Relaxed structures from a DFT study of the reaction MoF5* → MoF4* + F* on Si-terminated tetragonal MoSi2(112) precovered with 7.3 H per nm²

They can include metastable forms and reference structures, such as a clean host or a free molecule. Learned potentials proposed many of the starting structures, and made any amorphous part.

A slab (H9Mo24Si60), relaxed in rev-vdW-DF2 with the first 48 atoms held:
93
Lattice="12.8556 0 0 -3.222 9.6417 0 0 0 22.5" pbc="T T F"
Si 3.178 3.18 6
Si 9.606 3.18 6
Si -0.039 6.394 6
Si 6.389 6.394 6
Si 3.172 9.608 6
Si 9.6 9.608 6
Si 5.609 2.397 6.673
Si 12.036 2.397 6.673
Si 2.392 5.611 6.673
Si 8.82 5.611 6.673
Si -0.825 8.825 6.673
Si 5.603 8.825 6.673
Mo 1.581 1.583 7.321
Mo 8.009 1.583 7.321
Mo 4.793 4.797 7.321
Mo 11.22 4.797 7.321
Mo 1.576 8.011 7.321
Mo 8.004 8.011 7.321
Si 3.982 0.769 7.968
Si 10.41 0.769 7.968
Si 0.765 3.983 7.968
Si 7.193 3.983 7.968
Si 3.977 7.197 7.968
Si 10.404 7.197 7.968
Si 3.196 3.199 8.641
Si 9.624 3.199 8.641
Si -0.02 6.413 8.641
Si 6.407 6.413 8.641
Si 3.191 9.627 8.641
Si 9.619 9.627 8.641
Mo 5.597 2.385 9.289
Mo 12.024 2.385 9.289
Mo 2.38 5.599 9.289
Mo 8.808 5.599 9.289
Mo -0.836 8.813 9.289
Mo 5.591 8.813 9.289
Si 1.57 1.571 9.937
Si 7.997 1.571 9.937
Si 4.781 4.785 9.937
Si 11.209 4.785 9.937
Si 1.564 7.999 9.937
Si 7.992 7.999 9.937
Si 4 0.787 10.609
Si 10.428 0.787 10.609
Si 0.784 4.001 10.609
Si 7.212 4.001 10.609
Si 3.995 7.215 10.609
Si 10.423 7.215 10.609
Mo 3.183 3.209 11.27
Mo 9.637 3.181 11.264
Mo -0.007 6.395 11.264
Mo 6.395 6.423 11.27
Mo 3.204 9.609 11.264
Mo 9.606 9.637 11.27
Si 5.619 2.399 11.866
Si 12.034 2.403 11.884
Si 2.39 5.617 11.884
Si 8.831 5.613 11.866
Si -0.814 8.827 11.866
Si 5.601 8.831 11.884
Si 1.601 1.574 12.739
Si 4.812 4.788 12.739
Si 8.023 8.002 12.739
Si 8.013 1.582 12.757
Si 11.224 4.795 12.757
Si 1.579 8.009 12.757
Mo 4.013 0.792 13.123
Mo 7.225 4.005 13.123
Mo 10.436 7.219 13.123
Mo 10.443 0.801 13.211
Mo 0.798 4.014 13.211
Mo 4.009 7.228 13.211
Si 9.617 3.171 13.843
Si -0.028 6.385 13.843
Si 3.183 9.599 13.843
Si 3.243 3.125 13.852
Si 6.454 6.339 13.852
Si -3.19 9.553 13.852
Si -0.573 2.233 14.494
Si 5.789 2.304 14.475
Si 2.638 5.447 14.494
Si 9 5.518 14.475
Si -0.644 8.732 14.475
Si 5.849 8.661 14.493
H 10.159 0.497 14.917
H 0.514 3.712 14.917
H 3.726 6.926 14.918
H -0.702 2.201 15.989
H 5.73 2.322 15.983
H 2.509 5.415 15.989
H 8.941 5.536 15.983
H 5.72 8.629 15.989
H -0.703 8.75 15.983

A slab (H9Mo24Si60), relaxed in rev-vdW-DF2 with the first 48 atoms held:
93
Lattice="12.8556 0 0 -3.222 9.6417 0 0 0 22.5" pbc="T T F"
Si 3.178 3.18 6
Si 9.606 3.18 6
Si -0.039 6.394 6
Si 6.389 6.394 6
Si 3.172 9.608 6
Si 9.6 9.608 6
Si 5.609 2.397 6.673
Si 12.036 2.397 6.673
Si 2.392 5.611 6.673
Si 8.82 5.611 6.673
Si -0.825 8.825 6.673
Si 5.603 8.825 6.673
Mo 1.581 1.583 7.321
Mo 8.009 1.583 7.321
Mo 4.793 4.797 7.321
Mo 11.22 4.797 7.321
Mo 1.576 8.011 7.321
Mo 8.004 8.011 7.321
Si 3.982 0.769 7.968
Si 10.41 0.769 7.968
Si 0.765 3.983 7.968
Si 7.193 3.983 7.968
Si 3.977 7.197 7.968
Si 10.404 7.197 7.968
Si 3.196 3.199 8.641
Si 9.624 3.199 8.641
Si -0.02 6.413 8.641
Si 6.407 6.413 8.641
Si 3.191 9.627 8.641
Si 9.619 9.627 8.641
Mo 5.597 2.385 9.289
Mo 12.024 2.385 9.289
Mo 2.38 5.599 9.289
Mo 8.808 5.599 9.289
Mo -0.836 8.813 9.289
Mo 5.591 8.813 9.289
Si 1.57 1.571 9.937
Si 7.997 1.571 9.937
Si 4.781 4.785 9.937
Si 11.209 4.785 9.937
Si 1.564 7.999 9.937
Si 7.992 7.999 9.937
Si 4 0.787 10.609
Si 10.428 0.787 10.609
Si 0.784 4.001 10.609
Si 7.212 4.001 10.609
Si 3.995 7.215 10.609
Si 10.423 7.215 10.609
Mo 3.207 3.186 11.264
Mo 9.632 3.181 11.261
Mo -0.012 6.419 11.259
Mo 6.392 6.425 11.268
Mo 3.185 9.612 11.275
Mo 9.608 9.631 11.268
Si 5.607 2.404 11.878
Si 12.036 2.402 11.873
Si 2.397 5.615 11.879
Si 8.834 5.614 11.867
Si -0.819 8.827 11.879
Si 5.604 8.83 11.885
Si 8.018 1.588 12.744
Si 1.585 8.004 12.743
Si 8.024 8.001 12.746
Si 1.58 1.589 12.752
Si 4.808 4.779 12.756
Si 11.229 4.793 12.777
Mo 0.796 4.005 13.11
Mo 7.234 4.011 13.122
Mo 10.431 7.221 13.116
Mo 4.011 0.797 13.219
Mo 10.445 0.806 13.219
Mo 4.008 7.224 13.215
Si 9.621 3.176 13.846
Si 6.446 6.334 13.847
Si -0.013 6.363 13.849
Si 3.217 9.59 13.849
Si 3.2 3.163 13.85
Si 9.646 9.579 13.858
Si -0.596 2.318 14.478
Si 5.894 2.264 14.482
Si 2.556 5.487 14.494
Si 8.997 5.543 14.478
Si -0.712 8.748 14.496
Si 5.852 8.659 14.498
H 3.786 0.454 14.927
H 10.098 0.518 14.918
H 3.774 6.886 14.922
H -0.671 2.308 15.985
H 5.815 2.278 15.988
H 2.445 5.457 15.993
H 8.912 5.55 15.985
H 5.735 8.607 15.994
H -0.808 8.703 15.995

A slab (H9Mo24Si60), relaxed in rev-vdW-DF2 with the first 48 atoms held:
93
Lattice="12.8556 0 0 -3.222 9.6417 0 0 0 22.5" pbc="T T F"
Si 3.178 3.18 6
Si 9.606 3.18 6
Si -0.039 6.394 6
Si 6.389 6.394 6
Si 3.172 9.608 6
Si 9.6 9.608 6
Si 5.609 2.397 6.673
Si 12.036 2.397 6.673
Si 2.392 5.611 6.673
Si 8.82 5.611 6.673
Si -0.825 8.825 6.673
Si 5.603 8.825 6.673
Mo 1.581 1.583 7.321
Mo 8.009 1.583 7.321
Mo 4.793 4.797 7.321
Mo 11.22 4.797 7.321
Mo 1.576 8.011 7.321
Mo 8.004 8.011 7.321
Si 3.982 0.769 7.968
Si 10.41 0.769 7.968
Si 0.765 3.983 7.968
Si 7.193 3.983 7.968
Si 3.977 7.197 7.968
Si 10.404 7.197 7.968
Si 3.196 3.199 8.641
Si 9.624 3.199 8.641
Si -0.02 6.413 8.641
Si 6.407 6.413 8.641
Si 3.191 9.627 8.641
Si 9.619 9.627 8.641
Mo 5.597 2.385 9.289
Mo 12.024 2.385 9.289
Mo 2.38 5.599 9.289
Mo 8.808 5.599 9.289
Mo -0.836 8.813 9.289
Mo 5.591 8.813 9.289
Si 1.57 1.571 9.937
Si 7.997 1.571 9.937
Si 4.781 4.785 9.937
Si 11.209 4.785 9.937
Si 1.564 7.999 9.937
Si 7.992 7.999 9.937
Si 4 0.787 10.609
Si 10.428 0.787 10.609
Si 0.784 4.001 10.609
Si 7.212 4.001 10.609
Si 3.995 7.215 10.609
Si 10.423 7.215 10.609
Mo 3.184 3.205 11.268
Mo 9.613 3.211 11.27
Mo -0.028 6.399 11.275
Mo 6.42 6.394 11.264
Mo 3.194 9.63 11.256
Mo 9.628 9.616 11.264
Si 5.622 2.395 11.877
Si 12.044 2.4 11.877
Si 2.396 5.612 11.87
Si 8.812 5.622 11.888
Si -0.824 8.832 11.875
Si 5.609 8.832 11.869
Si 1.605 1.567 12.748
Si 8.019 1.568 12.75
Si 11.236 4.796 12.736
Si 4.787 4.8 12.757
Si 1.592 8.016 12.757
Si 8.001 8.011 12.766
Mo 4.016 0.796 13.115
Mo 10.439 0.792 13.114
Mo 4.008 7.221 13.119
Mo 0.797 4.013 13.225
Mo 7.217 4.009 13.217
Mo -2.41 7.232 13.212
Si 9.66 3.124 13.846
Si 9.626 9.584 13.838
Si 3.212 3.157 13.856
Si 0.016 6.389 13.852
Si 6.394 6.391 13.851
Si 3.196 9.581 13.855
Si -0.617 2.244 14.502
Si 5.667 2.377 14.492
Si 9.088 5.425 14.498
Si 2.577 5.569 14.484
Si -0.565 8.729 14.486
Si 5.742 8.754 14.465
H 0.487 3.707 14.927
H 7.017 3.67 14.927
H 10.14 6.913 14.915
H 12.105 2.211 15.998
H 5.584 2.32 15.991
H 8.96 5.393 15.993
H 2.516 5.533 15.991
H -0.678 8.734 15.991
H 5.712 8.778 15.974

A slab (H9Mo24Si60), relaxed in rev-vdW-DF2 with the first 48 atoms held:
93
Lattice="12.8556 0 0 -3.222 9.6417 0 0 0 25" pbc="T T F"
Si 3.178 3.18 6
Si 9.606 3.18 6
Si -0.039 6.394 6
Si 6.389 6.394 6
Si 3.172 9.608 6
Si 9.6 9.608 6
Si 5.609 2.397 6.673
Si 12.036 2.397 6.673
Si 2.392 5.611 6.673
Si 8.82 5.611 6.673
Si -0.825 8.825 6.673
Si 5.603 8.825 6.673
Mo 1.581 1.583 7.321
Mo 8.009 1.583 7.321
Mo 4.793 4.797 7.321
Mo 11.22 4.797 7.321
Mo 1.576 8.011 7.321
Mo 8.004 8.011 7.321
Si 3.982 0.769 7.968
Si 10.41 0.769 7.968
Si 0.765 3.983 7.968
Si 7.193 3.983 7.968
Si 3.977 7.197 7.968
Si 10.404 7.197 7.968
Si 3.196 3.199 8.641
Si 9.624 3.199 8.641
Si -0.02 6.413 8.641
Si 6.407 6.413 8.641
Si 3.191 9.627 8.641
Si 9.619 9.627 8.641
Mo 5.597 2.385 9.289
Mo 12.024 2.385 9.289
Mo 2.38 5.599 9.289
Mo 8.808 5.599 9.289
Mo -0.836 8.813 9.289
Mo 5.591 8.813 9.289
Si 1.57 1.571 9.937
Si 7.997 1.571 9.937
Si 4.781 4.785 9.937
Si 11.209 4.785 9.937
Si 1.564 7.999 9.937
Si 7.992 7.999 9.937
Si 4 0.787 10.609
Si 10.428 0.787 10.609
Si 0.784 4.001 10.609
Si 7.212 4.001 10.609
Si 3.995 7.215 10.609
Si 10.423 7.215 10.609
Mo 3.18 3.195 11.278
Mo 9.613 3.187 11.297
Mo -0.032 6.394 11.295
Mo 6.405 6.4 11.293
Mo 3.187 9.61 11.3
Mo 9.611 9.613 11.292
Si 5.581 2.434 11.799
Si 12.039 2.395 11.88
Si 2.392 5.604 11.878
Si 8.824 5.613 11.879
Si -0.837 8.838 11.852
Si 5.609 8.817 11.879
Si 1.601 1.58 12.733
Si 8.062 1.551 12.694
Si 4.805 4.79 12.728
Si 11.237 4.784 12.735
Si 1.603 7.982 12.698
Si 8.036 8.008 12.728
Mo 4.025 0.819 13.183
Mo 10.444 0.797 13.209
Mo 0.793 4.007 13.208
Mo 7.222 4.019 13.216
Mo -2.411 7.227 13.231
Mo 4.014 7.215 13.216
Si 9.662 3.14 13.863
Si 3.221 3.166 13.856
Si 0.023 6.321 13.881
Si 6.451 6.364 13.854
Si 3.245 9.482 13.895
Si 9.65 9.582 13.862
Si 5.987 2.106 14.157
Si -0.445 8.653 14.304
Si -0.539 2.215 14.505
Si 2.658 5.442 14.505
Si 9.132 5.413 14.515
Si 5.938 8.63 14.507
H 10.284 0.45 14.926
H 0.654 3.621 14.918
H 3.95 6.761 14.914
H 10.239 6.891 14.948
H 6.76 3.408 14.956
H -0.707 2.21 15.997
H 2.493 5.432 15.998
H 8.956 5.394 16.007
H 5.763 8.611 15.998
